Relaxed structures from a DFT study of the etch step CH3Cl(g) → CH3 (on 1 O) + Cl (on 1 Ti) (CH3Cl breaking its C-Cl bond) on bare anatase TiO2(101)

They can include metastable forms and reference structures, such as a clean host or a free molecule. Learned potentials proposed many of the starting structures, and made any amorphous part.

A slab (CClH3O96Ti48), relaxed in r2SCAN+rVV10 with the first 36 atoms held:
149
Lattice="11.3252 0 0 0 10.2475 0 0 0 30" pbc="T T F"
O 3.773 1.525 6
O 7.548 1.525 6
O 11.323 1.525 6
O 1.885 6.649 6
O 5.661 6.649 6
O 9.436 6.649 6
O 1.886 3.627 6.66
O 5.661 3.627 6.66
O 9.436 3.627 6.66
O 3.773 8.751 6.66
O 7.548 8.751 6.66
O 11.323 8.751 6.66
Ti 3.774 3.12 6.878
Ti 7.549 3.12 6.878
Ti 11.324 3.12 6.878
Ti 1.886 8.243 6.878
Ti 5.661 8.243 6.878
Ti 9.436 8.243 6.878
Ti 3.773 0.345 7.408
Ti 7.548 0.345 7.408
Ti 11.323 0.345 7.408
O 3.773 5.083 7.402
O 7.548 5.083 7.402
O 11.323 5.083 7.402
Ti 1.885 5.469 7.408
Ti 5.66 5.469 7.408
Ti 9.435 5.469 7.408
O 1.886 10.207 7.402
O 5.661 10.207 7.402
O 9.436 10.207 7.402
O 3.773 2.171 8.378
O 7.549 2.171 8.378
O 11.324 2.171 8.378
O 1.886 7.295 8.378
O 5.661 7.295 8.378
O 9.436 7.295 8.378
O 7.549 10.164 9.45
O 1.886 5.036 9.456
O 5.66 5.039 9.451
O 9.437 5.038 9.452
O 3.773 10.165 9.451
O 11.323 10.165 9.45
Ti 3.772 1.671 10.321
Ti 7.548 1.67 10.321
Ti 11.324 1.669 10.321
Ti 1.887 6.785 10.321
Ti 5.661 6.793 10.322
Ti 9.437 6.791 10.322
O 1.886 2.069 10.372
O 5.661 2.07 10.371
O 9.436 2.07 10.371
O -0.001 7.19 10.371
O 3.773 7.19 10.371
O 7.549 7.192 10.37
O 3.773 3.563 10.948
O 7.548 3.564 10.947
O 11.324 3.563 10.949
O 1.886 8.687 10.938
O 5.661 8.688 10.94
O 9.437 8.688 10.94
Ti 1.885 3.947 11.005
Ti 5.661 3.951 10.991
Ti 9.436 3.951 10.993
Ti 0 9.072 10.988
Ti 3.771 9.073 10.987
Ti 7.549 9.072 10.987
O 0.001 0.608 11.845
O 3.77 0.608 11.845
O 7.549 0.607 11.843
O 1.886 5.727 11.848
O 5.662 5.732 11.844
O 9.436 5.731 11.845
O 1.886 3.518 12.978
O 5.657 3.527 12.961
O 9.44 3.526 12.964
O 7.549 8.65 12.955
O 0 8.65 12.954
O 3.772 8.65 12.954
Ti 3.77 0.189 13.808
Ti 7.547 0.189 13.808
Ti 11.323 0.188 13.809
Ti 1.887 5.295 13.817
Ti 5.664 5.31 13.816
Ti 9.438 5.307 13.817
O 1.886 0.571 13.872
O 5.66 0.576 13.856
O 9.437 0.575 13.857
O 0 5.691 13.862
O 3.773 5.692 13.86
O 7.549 5.693 13.861
O 7.549 2.067 14.43
O 1.886 7.189 14.43
O 5.662 7.189 14.431
O 9.437 7.189 14.431
O 3.773 2.062 14.456
O 11.324 2.062 14.451
Ti 1.884 2.46 14.528
Ti 5.659 2.469 14.482
Ti 9.435 2.466 14.487
Ti 0.001 7.587 14.475
Ti 3.77 7.585 14.472
Ti 7.549 7.593 14.478
O 3.781 9.341 15.342
O 7.548 9.344 15.345
O 11.315 9.34 15.343
O 1.887 4.222 15.364
O 5.661 4.224 15.354
O 9.437 4.223 15.357
O 5.684 1.979 16.426
O 9.424 1.973 16.432
O 0.002 7.092 16.422
O 3.771 7.094 16.422
O 7.548 7.093 16.429
O 1.876 1.97 16.477
Ti 1.891 3.791 17.406
Ti 5.658 3.803 17.399
Ti 9.441 3.802 17.4
O 0.001 4.189 17.405
O 3.777 4.198 17.394
O 7.547 4.189 17.402
Ti 0.001 8.93 17.374
Ti 3.766 8.936 17.365
Ti 7.55 8.918 17.389
O 1.884 9.328 17.359
O 5.665 9.314 17.377
O 9.432 9.313 17.377
Ti 5.671 1.019 17.913
Ti 9.43 1.021 17.928
Ti 7.549 6.145 17.928
Ti 0.005 6.153 17.926
Ti 3.77 6.159 17.927
Ti 1.88 1.016 18.019
O 3.788 0.522 18.13
O 11.308 0.52 18.145
O 7.548 0.511 18.166
O 5.66 5.645 18.16
O 9.437 5.646 18.154
O 1.889 5.654 18.156
O 5.646 2.614 18.806
O 9.436 2.621 18.807
O 1.913 2.654 18.835
O 7.546 7.747 18.804
O 0.001 7.759 18.792
O 3.775 7.768 18.794
Cl 1.825 10.215 20.552
H 4.108 9.671 20.732
H 3.82 1.199 20.847
C 3.495 0.211 21.161
H 3.45 0.134 22.242

A slab (CClH3O96Ti48), relaxed in r2SCAN+rVV10 with the first 36 atoms held:
149
Lattice="11.3252 0 0 0 10.2475 0 0 0 30" pbc="T T F"
O 3.773 1.525 6
O 7.548 1.525 6
O 11.323 1.525 6
O 1.885 6.649 6
O 5.661 6.649 6
O 9.436 6.649 6
O 1.886 3.627 6.66
O 5.661 3.627 6.66
O 9.436 3.627 6.66
O 3.773 8.751 6.66
O 7.548 8.751 6.66
O 11.323 8.751 6.66
Ti 3.774 3.12 6.878
Ti 7.549 3.12 6.878
Ti 11.324 3.12 6.878
Ti 1.886 8.243 6.878
Ti 5.661 8.243 6.878
Ti 9.436 8.243 6.878
Ti 3.773 0.345 7.408
Ti 7.548 0.345 7.408
Ti 11.323 0.345 7.408
O 3.773 5.083 7.402
O 7.548 5.083 7.402
O 11.323 5.083 7.402
Ti 1.885 5.469 7.408
Ti 5.66 5.469 7.408
Ti 9.435 5.469 7.408
O 1.886 10.207 7.402
O 5.661 10.207 7.402
O 9.436 10.207 7.402
O 3.773 2.171 8.378
O 7.549 2.171 8.378
O 11.324 2.171 8.378
O 1.886 7.295 8.378
O 5.661 7.295 8.378
O 9.436 7.295 8.378
O 7.548 10.164 9.45
O 1.886 5.037 9.455
O 5.66 5.039 9.451
O 9.437 5.039 9.451
O 3.773 10.164 9.452
O 11.324 10.165 9.452
Ti -0.001 1.669 10.321
Ti 3.773 1.669 10.322
Ti 7.549 1.669 10.321
Ti 1.886 6.786 10.321
Ti 5.661 6.793 10.321
Ti 9.437 6.792 10.321
O 1.886 2.068 10.372
O 5.661 2.069 10.37
O 9.436 2.069 10.37
O -0.001 7.191 10.372
O 3.772 7.191 10.372
O 7.549 7.192 10.37
O -0.001 3.563 10.947
O 3.773 3.563 10.947
O 7.549 3.564 10.946
O 1.886 8.687 10.941
O 5.661 8.688 10.941
O 9.437 8.688 10.941
Ti 1.886 3.947 11.003
Ti 5.661 3.951 10.991
Ti 9.436 3.95 10.991
Ti 0 9.073 10.99
Ti 3.771 9.073 10.989
Ti 7.548 9.073 10.988
O 0.001 0.609 11.846
O 3.771 0.609 11.846
O 7.549 0.607 11.843
O 1.886 5.727 11.847
O 5.662 5.732 11.844
O 9.435 5.731 11.844
O 1.886 3.517 12.977
O 5.656 3.527 12.96
O 9.442 3.526 12.961
O 7.548 8.65 12.956
O 3.773 8.652 12.957
O 11.323 8.653 12.957
Ti 0.001 0.19 13.811
Ti 3.771 0.189 13.811
Ti 7.548 0.188 13.809
Ti 1.886 5.294 13.814
Ti 5.663 5.309 13.813
Ti 9.436 5.309 13.814
O 1.886 0.574 13.868
O 5.66 0.573 13.861
O 9.438 0.574 13.861
O 0 5.692 13.861
O 3.772 5.692 13.86
O 7.548 5.694 13.859
O 7.548 2.069 14.425
O 1.886 7.188 14.427
O 5.66 7.19 14.431
O 9.437 7.19 14.431
O 0 2.062 14.457
O 3.774 2.063 14.455
Ti 1.886 2.461 14.528
Ti 5.661 2.468 14.484
Ti 9.435 2.467 14.485
Ti 0.002 7.586 14.474
Ti 3.77 7.585 14.474
Ti 7.548 7.592 14.479
O 0.006 9.342 15.348
O 3.767 9.342 15.348
O 7.55 9.344 15.345
O 1.886 4.222 15.363
O 5.66 4.224 15.352
O 9.436 4.224 15.352
O 5.684 1.977 16.428
O 9.412 1.977 16.428
O 0.001 7.096 16.42
O 3.768 7.095 16.42
O 7.549 7.093 16.427
O 1.89 1.967 16.48
Ti 1.886 3.796 17.402
Ti 5.66 3.802 17.395
Ti 9.436 3.802 17.395
O 3.775 4.195 17.393
O 7.549 4.192 17.394
O 11.322 4.196 17.391
Ti 3.776 8.937 17.373
Ti 7.549 8.92 17.391
Ti 11.323 8.939 17.371
O 1.887 9.322 17.417
O 5.667 9.312 17.375
O 9.432 9.312 17.376
Ti 5.67 1.025 17.925
Ti 9.428 1.025 17.925
Ti 7.548 6.146 17.927
Ti 3.772 6.151 17.919
Ti 11.324 6.151 17.918
Ti 1.888 1.022 18.025
O 3.795 0.527 18.122
O 11.305 0.529 18.116
O 7.549 0.509 18.168
O 5.661 5.645 18.152
O 9.436 5.645 18.153
O 1.885 5.656 18.158
O 5.661 2.625 18.803
O 9.44 2.625 18.803
O 1.882 2.666 18.834
O 7.547 7.746 18.804
O 3.788 7.755 18.793
O 11.315 7.756 18.794
H 1.367 8.356 20.447
Cl 1.883 0.402 20.715
H 3.046 8.611 21.011
C 2.009 8.902 21.131
H 1.675 8.81 22.159

A slab (CClH3O96Ti48), relaxed in r2SCAN+rVV10 with the first 36 atoms held:
149
Lattice="11.3252 0 0 0 10.2475 0 0 0 30" pbc="T T F"
O 3.773 1.525 6
O 7.548 1.525 6
O 11.323 1.525 6
O 1.885 6.649 6
O 5.661 6.649 6
O 9.436 6.649 6
O 1.886 3.627 6.66
O 5.661 3.627 6.66
O 9.436 3.627 6.66
O 3.773 8.751 6.66
O 7.548 8.751 6.66
O 11.323 8.751 6.66
Ti 3.774 3.12 6.878
Ti 7.549 3.12 6.878
Ti 11.324 3.12 6.878
Ti 1.886 8.243 6.878
Ti 5.661 8.243 6.878
Ti 9.436 8.243 6.878
Ti 3.773 0.345 7.408
Ti 7.548 0.345 7.408
Ti 11.323 0.345 7.408
O 3.773 5.083 7.402
O 7.548 5.083 7.402
O 11.323 5.083 7.402
Ti 1.885 5.469 7.408
Ti 5.66 5.469 7.408
Ti 9.435 5.469 7.408
O 1.886 10.207 7.402
O 5.661 10.207 7.402
O 9.436 10.207 7.402
O 3.773 2.171 8.378
O 7.549 2.171 8.378
O 11.324 2.171 8.378
O 1.886 7.295 8.378
O 5.661 7.295 8.378
O 9.436 7.295 8.378
O 7.548 10.164 9.449
O 1.885 5.036 9.456
O 5.66 5.039 9.451
O 9.437 5.039 9.452
O 3.773 10.165 9.45
O 11.323 10.165 9.45
Ti 3.773 1.67 10.321
Ti 7.548 1.67 10.321
Ti 11.324 1.67 10.321
Ti 1.886 6.784 10.321
Ti 5.661 6.793 10.322
Ti 9.436 6.792 10.322
O 1.886 2.069 10.372
O 5.661 2.07 10.371
O 9.436 2.07 10.371
O -0.001 7.19 10.372
O 3.773 7.191 10.371
O 7.549 7.192 10.37
O 3.773 3.564 10.948
O 7.548 3.564 10.947
O 11.324 3.563 10.949
O 1.886 8.687 10.939
O 5.661 8.688 10.94
O 9.436 8.688 10.94
Ti 1.886 3.947 11.005
Ti 5.66 3.951 10.991
Ti 9.436 3.951 10.993
Ti 0.001 9.072 10.988
Ti 3.771 9.072 10.987
Ti 7.549 9.073 10.987
O 0.001 0.609 11.844
O 3.77 0.609 11.845
O 7.549 0.607 11.842
O 1.886 5.728 11.849
O 5.662 5.732 11.844
O 9.436 5.732 11.845
O 1.886 3.518 12.978
O 5.656 3.527 12.961
O 9.44 3.527 12.963
O 0 8.651 12.954
O 3.772 8.651 12.954
O 7.549 8.65 12.956
Ti -0.001 0.189 13.808
Ti 3.771 0.19 13.807
Ti 7.549 0.188 13.808
Ti 1.886 5.295 13.817
Ti 5.661 5.31 13.816
Ti 9.436 5.308 13.816
O 1.886 0.572 13.871
O 5.66 0.577 13.856
O 9.436 0.576 13.857
O -0.001 5.691 13.862
O 3.772 5.692 13.861
O 7.549 5.694 13.861
O 7.549 2.068 14.43
O 1.886 7.189 14.43
O 5.661 7.19 14.431
O 9.436 7.189 14.431
O 3.773 2.062 14.456
O 11.323 2.062 14.452
Ti 1.885 2.46 14.528
Ti 5.662 2.468 14.482
Ti 9.436 2.467 14.487
Ti 0.002 7.588 14.475
Ti 3.77 7.587 14.473
Ti 7.549 7.591 14.478
O 3.781 9.342 15.342
O 7.547 9.345 15.346
O 11.316 9.341 15.342
O 1.887 4.222 15.364
O 5.661 4.225 15.355
O 9.437 4.223 15.356
O 5.682 1.979 16.426
O 9.423 1.974 16.432
O 0.001 7.093 16.422
O 3.771 7.095 16.423
O 7.548 7.093 16.428
O 1.876 1.97 16.477
Ti 1.889 3.793 17.406
Ti 5.658 3.804 17.399
Ti 9.44 3.803 17.4
O 0 4.19 17.405
O 3.777 4.199 17.394
O 7.547 4.191 17.402
Ti 0 8.931 17.373
Ti 3.765 8.937 17.365
Ti 7.549 8.919 17.389
O 1.884 9.329 17.358
O 5.664 9.315 17.376
O 9.432 9.314 17.376
Ti 5.67 1.02 17.914
Ti 9.429 1.022 17.928
Ti 7.549 6.146 17.928
Ti 0.004 6.155 17.927
Ti 3.77 6.16 17.928
Ti 1.88 1.017 18.019
O 3.787 0.523 18.131
O 11.307 0.52 18.145
O 7.548 0.511 18.167
O 5.66 5.646 18.161
O 9.437 5.647 18.154
O 1.888 5.654 18.156
O 5.646 2.616 18.806
O 9.435 2.622 18.807
O 1.912 2.656 18.835
O 7.545 7.748 18.804
O 0 7.76 18.792
O 3.774 7.769 18.794
Cl 1.823 10.214 20.551
H 4.107 9.675 20.725
H 3.813 1.201 20.859
C 3.492 0.209 21.162
H 3.448 0.119 22.242
